Relaxed structures from a DFT study of the Si vacancy at the Si core of the Lomer edge dislocation in SiC (F-43m)

They can include metastable forms and reference structures, such as a clean host or a free molecule. Learned potentials proposed many of the starting structures, and made any amorphous part.

The defect in the dipole's cell (C280Si279, charge -1, net moment 3 μB), relaxed in r2SCAN:
559
Lattice="15.3561 -15.482 -1.5404 15.3562 15.482 1.5401 0 0 12.3218" pbc="T T T"
Si 15.303 -13.827 -0.003
C 13.908 -12.654 0
C 16.954 -12.731 0
Si 18.827 -9.455 -0.004
Si 15.745 -9.4 -0.001
Si 12.735 -9.318 0
Si 9.728 -9.204 0
C 20.437 -8.369 -0.003
C 14.274 -8.263 0
C 17.313 -8.309 0
C 8.188 -8.191 0
C 11.269 -8.204 0
Si 6.647 -5.152 -0.001
Si 9.722 -5.152 -0.001
Si 12.73 -5.064 -0.001
Si 15.731 -4.99 0
Si 18.822 -4.957 -0.001
Si 21.967 -4.888 -0.001
Si 25.12 -4.885 0
C 8.186 -4.169 -0.002
C 5.173 -4.057 0
C 11.193 -4.048 -0.002
C 14.165 -3.904 0
C 17.217 -3.864 0
C 20.34 -3.797 0
C 26.743 -3.795 0.001
C 23.542 -3.698 0
Si 6.996 -1 -0.029
Si 9.318 -1.001 -0.01
Si 4.129 -0.693 0.009
Si 12.204 -0.67 0.001
Si 1.102 -0.59 0.001
Si 15.257 -0.583 0
Si 18.359 -0.518 0
Si 28.721 -0.519 0
Si 21.551 -0.367 0
Si 25.533 -0.367 0
C 5.739 0.267 0.127
C 15.057 -14.911 1.541
Si 14.07 -11.566 1.54
Si 17.118 -11.639 1.538
C 18.754 -10.564 1.541
C 15.66 -10.491 1.54
C 12.675 -10.373 1.541
Si 8.187 -7.176 1.54
Si 11.27 -7.181 1.54
Si 14.284 -7.194 1.54
Si 17.324 -7.198 1.539
Si 20.437 -7.218 1.538
Si 23.544 -7.218 1.54
C 6.642 -6.17 1.54
C 9.734 -6.169 1.54
C 12.775 -6.113 1.54
C 15.787 -6.083 1.54
C 18.869 -6.083 1.539
C 21.989 -6.044 1.54
Si 8.182 -3.159 1.534
Si 5.241 -3.009 1.538
Si 11.115 -3 1.536
Si 14.04 -2.819 1.54
Si 17.098 -2.762 1.54
Si 20.257 -2.672 1.54
Si 26.827 -2.67 1.541
Si 23.543 -2.542 1.54
C 6.766 -2.043 1.533
C 9.595 -2.026 1.529
C 12.448 -1.754 1.54
C 15.469 -1.672 1.541
C 18.562 -1.615 1.54
C 28.517 -1.617 1.541
C 21.771 -1.483 1.54
C 25.311 -1.484 1.54
Si 6.163 1.409 1.505
Si 10.15 1.443 1.535
Si 3.025 1.58 1.532
Si 13.338 1.599 1.539
Si 16.425 1.661 1.54
Si 19.442 1.757 1.54
Si 27.644 1.756 1.54
Si 22.255 2.085 1.54
Si 24.831 2.084 1.54
C 8.223 2.404 1.527
C 4.75 2.652 1.548
C 11.614 2.659 1.54
C 14.774 2.758 1.54
C 17.821 2.83 1.54
C 20.703 3.049 1.54
C 26.383 3.048 1.54
C 23.543 3.322 1.54
Si 6.628 5.919 1.532
Si 9.775 5.957 1.549
Si 12.916 6.045 1.543
Si 15.991 6.088 1.541
Si 18.998 6.166 1.541
Si 22.004 6.279 1.541
C 8.193 7.102 1.54
C 11.314 7.139 1.547
C 14.426 7.181 1.542
C 17.46 7.22 1.541
C 20.464 7.278 1.541
Si 18.992 10.414 1.541
Si 12.91 10.533 1.542
Si 15.995 10.491 1.541
C 14.508 11.618 1.541
C 17.554 11.567 1.542
C 3.892 -1.785 1.551
Si 15.309 -13.825 3.081
C 13.911 -12.654 3.081
C 16.961 -12.73 3.081
Si 18.823 -9.45 3.08
Si 15.744 -9.399 3.081
Si 12.735 -9.317 3.081
Si 9.728 -9.204 3.081
C 20.432 -8.364 3.08
C 14.274 -8.263 3.081
C 17.311 -8.307 3.08
C 8.188 -8.191 3.081
C 11.269 -8.204 3.081
Si 6.65 -5.152 3.08
Si 9.723 -5.151 3.079
Si 12.73 -5.064 3.079
Si 15.73 -4.99 3.081
Si 18.822 -4.957 3.081
Si 21.966 -4.888 3.081
Si 25.12 -4.885 3.081
C 8.188 -4.165 3.078
C 5.176 -4.056 3.08
C 11.193 -4.047 3.078
C 14.165 -3.904 3.081
C 17.217 -3.864 3.081
C 20.34 -3.797 3.081
C 26.744 -3.794 3.081
C 23.542 -3.698 3.081
Si 7.026 -1.033 3.074
Si 9.329 -1.026 3.078
Si 4.163 -0.689 3.076
Si 12.197 -0.672 3.08
Si 1.116 -0.59 3.079
Si 15.252 -0.583 3.08
Si 18.357 -0.518 3.081
Si 28.727 -0.519 3.08
Si 21.551 -0.367 3.08
Si 25.535 -0.367 3.08
C 5.882 0.377 3.087
C 10.483 0.383 3.079
C 2.785 0.506 3.081
C 13.582 0.516 3.08
C 16.669 0.575 3.081
C 19.763 0.671 3.081
C 27.321 0.671 3.081
C 22.724 1.067 3.08
C 24.361 1.067 3.081
Si 8.194 3.564 3.074
Si 4.898 3.751 3.078
Si 11.476 3.763 3.08
Si 14.614 3.851 3.08
Si 17.662 3.919 3.081
Si 20.611 4.101 3.081
Si 26.477 4.101 3.08
Si 23.544 4.288 3.081
C 6.598 4.769 3.078
C 9.788 4.784 3.08
C 12.979 4.923 3.081
C 16.073 4.994 3.081
C 19.057 5.11 3.081
C 22.015 5.271 3.081
C 25.073 5.271 3.081
Si 11.302 8.281 3.084
Si 14.409 8.29 3.082
Si 17.446 8.289 3.081
Si 20.461 8.301 3.081
C 9.742 9.442 3.081
C 12.866 9.408 3.083
C 15.942 9.398 3.082
C 18.954 9.365 3.081
Si 17.673 12.648 3.087
Si 14.627 12.72 3.082
C 16.247 13.801 3.082
C 15.057 -14.911 4.621
Si 14.07 -11.566 4.621
Si 17.118 -11.638 4.623
C 18.754 -10.564 4.62
C 15.66 -10.491 4.621
C 12.675 -10.373 4.621
Si 8.188 -7.176 4.621
Si 11.27 -7.181 4.621
Si 14.284 -7.193 4.621
Si 17.323 -7.198 4.622
Si 20.437 -7.218 4.623
Si 23.544 -7.218 4.621
C 6.643 -6.169 4.621
C 9.734 -6.168 4.621
C 12.775 -6.112 4.621
C 15.787 -6.083 4.621
C 18.869 -6.083 4.622
C 21.989 -6.044 4.621
Si 8.184 -3.163 4.621
Si 5.247 -3.013 4.621
Si 11.119 -3.005 4.621
Si 14.039 -2.819 4.621
Si 17.098 -2.762 4.621
Si 20.257 -2.672 4.621
Si 26.829 -2.67 4.621
Si 23.543 -2.542 4.621
C 6.766 -2.042 4.621
C 9.6 -2.036 4.621
C 3.918 -1.765 4.621
C 12.447 -1.753 4.621
C 15.467 -1.671 4.621
C 18.561 -1.614 4.621
C 28.522 -1.615 4.621
C 21.771 -1.483 4.621
C 25.313 -1.483 4.621
Si 6.219 1.428 4.621
Si 10.142 1.439 4.621
Si 3.04 1.589 4.621
Si 13.331 1.599 4.621
Si 16.421 1.662 4.621
Si 19.44 1.758 4.621
Si 27.646 1.757 4.621
Si 22.255 2.085 4.621
Si 24.832 2.084 4.621
C 8.199 2.406 4.621
C 4.77 2.653 4.621
C 11.603 2.657 4.621
C 14.769 2.758 4.621
C 17.819 2.83 4.621
C 20.702 3.048 4.621
C 26.384 3.048 4.621
C 23.543 3.321 4.621
Si 6.623 5.929 4.621
Si 9.758 5.94 4.621
Si 12.908 6.04 4.621
Si 15.988 6.087 4.621
Si 18.997 6.166 4.621
Si 22.004 6.278 4.621
C 8.189 7.102 4.621
C 11.303 7.129 4.621
C 14.42 7.177 4.621
C 17.458 7.219 4.621
C 20.464 7.278 4.621
Si 18.995 10.413 4.621
Si 12.911 10.534 4.621
Si 15.995 10.489 4.623
C 14.511 11.619 4.622
C 17.555 11.565 4.625
Si 15.303 -13.827 6.164
C 13.908 -12.654 6.161
C 16.954 -12.731 6.161
Si 18.827 -9.455 6.164
Si 15.745 -9.4 6.162
Si 12.735 -9.317 6.161
Si 9.728 -9.204 6.161
C 20.437 -8.369 6.164
C 14.274 -8.263 6.161
C 17.312 -8.309 6.161
C 8.189 -8.19 6.161
C 11.269 -8.203 6.161
Si 6.65 -5.152 6.162
Si 9.723 -5.151 6.162
Si 12.73 -5.064 6.162
Si 15.731 -4.99 6.161
Si 18.822 -4.957 6.162
Si 21.967 -4.889 6.161
Si 25.121 -4.885 6.16
C 8.188 -4.166 6.163
C 5.176 -4.056 6.161
C 11.193 -4.047 6.164
C 14.165 -3.904 6.161
C 17.217 -3.864 6.161
C 20.34 -3.797 6.161
C 26.745 -3.795 6.16
C 23.542 -3.698 6.161
Si 7.026 -1.033 6.168
Si 9.329 -1.026 6.164
Si 4.163 -0.689 6.165
Si 12.197 -0.671 6.162
Si 1.116 -0.59 6.163
Si 15.252 -0.583 6.161
Si 18.357 -0.518 6.161
Si 28.727 -0.519 6.161
Si 21.551 -0.367 6.161
Si 25.535 -0.367 6.161
C 5.882 0.377 6.154
C 10.483 0.383 6.163
C 2.785 0.506 6.161
C 13.582 0.516 6.161
C 16.669 0.575 6.161
C 19.763 0.671 6.161
C 27.321 0.67 6.161
C 22.724 1.067 6.161
C 24.361 1.067 6.161
Si 8.193 3.564 6.168
Si 4.898 3.751 6.163
Si 11.476 3.762 6.161
Si 14.614 3.851 6.161
Si 17.662 3.919 6.161
Si 20.611 4.101 6.161
Si 26.477 4.101 6.161
Si 23.544 4.288 6.161
C 6.597 4.768 6.163
C 9.788 4.784 6.161
C 12.98 4.923 6.161
C 16.073 4.994 6.161
C 19.057 5.11 6.161
C 22.015 5.271 6.161
C 25.073 5.271 6.161
Si 11.302 8.28 6.158
Si 14.408 8.289 6.16
Si 17.446 8.288 6.16
Si 20.462 8.301 6.161
C 9.743 9.441 6.161
C 12.866 9.408 6.159
C 15.941 9.395 6.16
C 18.955 9.365 6.161
Si 14.631 12.721 6.161
Si 17.683 12.655 6.161
C 16.258 13.806 6.161
C 15.039 -14.916 7.701
Si 14.068 -11.567 7.702
Si 17.116 -11.646 7.709
C 18.759 -10.571 7.7
C 15.659 -10.492 7.701
C 12.674 -10.373 7.701
Si 8.188 -7.176 7.702
Si 11.27 -7.181 7.701
Si 14.285 -7.194 7.702
Si 17.325 -7.2 7.702
Si 20.439 -7.22 7.703
Si 23.547 -7.218 7.702
C 6.642 -6.17 7.702
C 9.734 -6.17 7.702
C 12.776 -6.113 7.702
C 15.788 -6.084 7.701
C 18.87 -6.084 7.702
C 21.99 -6.044 7.701
Si 8.182 -3.159 7.708
Si 5.241 -3.009 7.704
Si 11.115 -3 7.706
Si 14.04 -2.819 7.701
Si 17.098 -2.762 7.701
Si 20.257 -2.672 7.701
Si 26.827 -2.67 7.701
Si 23.543 -2.542 7.701
C 6.766 -2.043 7.709
C 9.595 -2.026 7.712
C 3.893 -1.785 7.691
C 12.448 -1.754 7.701
C 15.469 -1.672 7.701
C 18.562 -1.615 7.701
C 28.517 -1.617 7.7
C 21.771 -1.484 7.701
C 25.311 -1.484 7.701
Si 6.162 1.409 7.737
Si 10.149 1.443 7.706
Si 3.025 1.58 7.71
Si 13.338 1.599 7.702
Si 16.424 1.661 7.702
Si 19.442 1.757 7.701
Si 27.644 1.756 7.702
Si 22.255 2.085 7.701
Si 24.831 2.084 7.701
C 8.222 2.404 7.715
C 4.75 2.652 7.694
C 11.614 2.659 7.702
C 14.774 2.758 7.701
C 17.821 2.83 7.701
C 20.703 3.049 7.701
C 26.383 3.048 7.701
C 23.543 3.322 7.701
Si 6.628 5.918 7.71
Si 9.775 5.957 7.693
Si 12.916 6.045 7.698
Si 15.991 6.088 7.7
Si 18.999 6.166 7.701
Si 22.005 6.279 7.701
C 8.193 7.101 7.702
C 11.314 7.139 7.695
C 14.426 7.18 7.7
C 17.46 7.22 7.7
C 20.465 7.278 7.701
Si 18.995 10.413 7.701
Si 12.911 10.532 7.7
Si 15.995 10.489 7.698
C 14.511 11.618 7.7
C 17.555 11.565 7.696
C 5.739 0.268 9.116
Si 15.292 -13.827 9.241
C 13.897 -12.655 9.241
C 16.925 -12.744 9.241
Si 18.83 -9.461 9.241
Si 15.746 -9.401 9.241
Si 12.736 -9.318 9.241
Si 9.728 -9.204 9.241
C 20.439 -8.371 9.241
C 14.275 -8.264 9.241
C 17.315 -8.311 9.241
C 8.189 -8.191 9.242
C 11.269 -8.204 9.241
Si 6.647 -5.152 9.242
Si 9.723 -5.152 9.243
Si 12.73 -5.064 9.242
Si 15.731 -4.99 9.241
Si 18.822 -4.957 9.241
Si 21.967 -4.889 9.241
Si 25.121 -4.885 9.241
C 8.186 -4.169 9.244
C 5.173 -4.057 9.242
C 11.193 -4.048 9.243
C 14.165 -3.904 9.241
C 17.217 -3.864 9.241
C 20.341 -3.797 9.241
C 26.744 -3.795 9.241
C 23.543 -3.698 9.241
Si 4.129 -0.692 9.233
Si 12.204 -0.67 9.241
Si 1.102 -0.59 9.241
Si 15.257 -0.583 9.241
Si 18.359 -0.518 9.241
Si 28.721 -0.519 9.241
Si 21.551 -0.367 9.241
Si 25.533 -0.367 9.241
C 10.507 0.386 9.245
C 2.741 0.491 9.239
C 13.595 0.514 9.242
C 16.675 0.574 9.241
C 19.766 0.671 9.241
C 27.314 0.669 9.241
C 22.724 1.068 9.241
C 24.359 1.067 9.241
Si 8.266 3.59 9.227
Si 11.508 3.77 9.239
Si 14.628 3.853 9.242
Si 17.668 3.919 9.242
Si 20.613 4.102 9.241
Si 26.476 4.101 9.242
Si 23.545 4.288 9.241
C 9.831 4.818 9.227
C 12.999 4.932 9.239
C 16.081 4.996 9.241
C 19.061 5.111 9.241
C 22.016 5.272 9.241
C 25.073 5.271 9.241
Si 11.305 8.281 9.239
Si 14.411 8.29 9.24
Si 17.447 8.289 9.241
Si 20.461 8.301 9.241
C 9.745 9.442 9.241
C 12.868 9.408 9.24
C 15.943 9.398 9.24
C 18.954 9.365 9.241
Si 17.673 12.648 9.235
Si 14.627 12.72 9.24
C 16.247 13.801 9.24
Si 6.995 -0.999 9.271
Si 9.318 -1 9.251
Si 4.902 3.7 9.261
C 6.618 4.744 9.254
C 15.039 -14.916 10.782
Si 14.068 -11.567 10.78
Si 17.116 -11.646 10.774
C 18.759 -10.571 10.783
C 15.659 -10.493 10.782
C 12.674 -10.373 10.782
Si 8.187 -7.176 10.782
Si 11.27 -7.182 10.782
Si 14.285 -7.194 10.781
Si 17.325 -7.2 10.781
Si 20.439 -7.22 10.779
Si 23.547 -7.218 10.781
C 6.641 -6.171 10.782
C 9.734 -6.171 10.782
C 12.776 -6.113 10.782
C 15.788 -6.084 10.781
C 18.87 -6.084 10.781
C 21.99 -6.044 10.781
Si 8.178 -3.159 10.782
Si 5.234 -3.008 10.782
Si 11.114 -2.999 10.782
Si 14.04 -2.818 10.782
Si 17.098 -2.762 10.781
Si 20.258 -2.672 10.781
Si 26.826 -2.67 10.782
Si 23.543 -2.542 10.781
C 6.758 -2.047 10.782
C 9.592 -2.028 10.782
C 3.893 -1.776 10.782
C 12.448 -1.753 10.782
C 15.47 -1.672 10.782
C 18.563 -1.615 10.782
C 28.515 -1.617 10.782
C 21.771 -1.484 10.782
C 25.31 -1.484 10.782
Si 10.26 1.476 10.782
Si 3.018 1.573 10.782
Si 13.373 1.604 10.782
Si 16.436 1.662 10.782
Si 19.446 1.758 10.782
Si 27.638 1.756 10.781
Si 22.255 2.085 10.782
Si 24.83 2.084 10.782
C 8.685 2.611 10.782
C 4.572 2.675 10.782
C 11.703 2.669 10.782
C 14.802 2.76 10.782
C 17.83 2.83 10.782
C 20.705 3.049 10.782
C 26.379 3.049 10.781
C 23.543 3.322 10.782
Si 6.634 5.916 10.782
Si 9.779 5.956 10.782
Si 12.92 6.045 10.782
Si 15.994 6.088 10.782
Si 18.999 6.167 10.782
Si 22.005 6.279 10.782
C 8.197 7.102 10.782
C 11.317 7.138 10.782
C 14.428 7.181 10.782
C 17.461 7.22 10.782
C 20.465 7.279 10.782
Si 18.993 10.414 10.782
Si 12.91 10.533 10.781
Si 15.995 10.491 10.781
C 14.509 11.617 10.781
C 17.554 11.567 10.78
C 10.507 0.386 12.318
C 2.741 0.491 12.324
C 13.595 0.514 12.322
C 16.675 0.574 12.322
C 19.766 0.671 12.322
C 27.314 0.669 12.322
C 22.724 1.068 12.322
C 24.359 1.067 12.322
Si 8.266 3.591 12.337
Si 4.902 3.7 12.303
Si 11.508 3.771 12.324
Si 14.628 3.853 12.322
Si 17.668 3.919 12.322
Si 20.613 4.102 12.322
Si 26.476 4.101 12.322
Si 23.544 4.288 12.322
C 6.618 4.744 12.31
C 9.831 4.818 12.336
C 12.999 4.932 12.325
C 16.081 4.997 12.323
C 19.061 5.111 12.322
C 22.016 5.272 12.322
C 25.073 5.271 12.322
Si 11.305 8.281 12.324
Si 14.411 8.291 12.323
Si 17.446 8.289 12.322
Si 20.46 8.301 12.322
C 9.745 9.442 12.322
C 12.867 9.408 12.323
C 15.943 9.398 12.322
C 18.953 9.365 12.322
Si 14.626 12.72 12.322
Si 17.674 12.654 12.322
C 16.243 13.801 12.322
